Relaxed structures from a DFT study of gaseous MoCl4(NCMe)2; name: bis(acetonitrile)tetrachloromolybdenum

They can include metastable forms and fragments. An ion may have rearranged or come apart. Learned potentials proposed many of the starting structures.

The neutral form of MoCl4(NCMe)2 (4 C, 4 Cl, 6 H, 1 Mo and 2 N atoms, triplet), relaxed in ωB97X-D3(BJ):
17
pbc="F F F"
Mo 0.001 0.002 0
Cl -1.973 1.11 -0.521
Cl -1.219 -1.865 0.646
Cl 1.222 1.868 -0.65
Cl 1.975 -1.108 0.517
C 0.238 -1.655 -4.416
C 0.162 -1.146 -3.052
N 0.103 -0.747 -1.985
H -0.234 -2.647 -4.463
H 1.292 -1.734 -4.717
H -0.287 -0.965 -5.092
C -0.24 1.653 4.418
C -0.161 1.147 3.053
N -0.1 0.751 1.984
H 0.774 1.739 4.834
H -0.831 0.957 5.03
H -0.722 2.64 4.414

The cation of MoCl4(NCMe)2 (4 C, 4 Cl, 6 H, 1 Mo and 2 N atoms, charge +1, doublet), relaxed in ωB97X-D3(BJ):
17
pbc="F F F"
Mo -0.063 1.304 1.396
Cl 1.499 2.473 2.436
Cl 0.144 -0.612 2.518
Cl -1.723 2.196 2.554
Cl -0.241 2.541 -0.451
C 3.641 -0.553 -1.065
C 2.479 -0.032 -0.357
N 1.571 0.381 0.202
H 3.591 -0.253 -2.121
H 4.553 -0.142 -0.608
H 3.654 -1.65 -0.99
C -3.557 -1.187 -0.799
C -2.455 -0.467 -0.175
N -1.595 0.102 0.319
H -3.235 -2.211 -1.041
H -4.404 -1.224 -0.099
H -3.86 -0.666 -1.718

The anion of MoCl4(NCMe)2 (4 C, 4 Cl, 6 H, 1 Mo and 2 N atoms, charge -1, quartet), relaxed in ωB97X-D3(BJ):
17
pbc="F F F"
Mo -0.001 0.002 -0.003
Cl 1.815 0.199 -1.596
Cl 1.398 -1.369 1.422
Cl -1.818 -0.193 1.587
Cl -1.399 1.373 -1.429
C 1.512 3.896 2.216
C 1.049 2.692 1.534
N 0.686 1.751 0.999
H 0.87 4.096 3.086
H 2.548 3.754 2.554
H 1.467 4.75 1.526
C -1.511 -3.899 -2.211
C -1.049 -2.692 -1.534
N -0.686 -1.749 -1.003
H -0.898 -4.077 -3.106
H -1.423 -4.759 -1.533
H -2.562 -3.776 -2.508
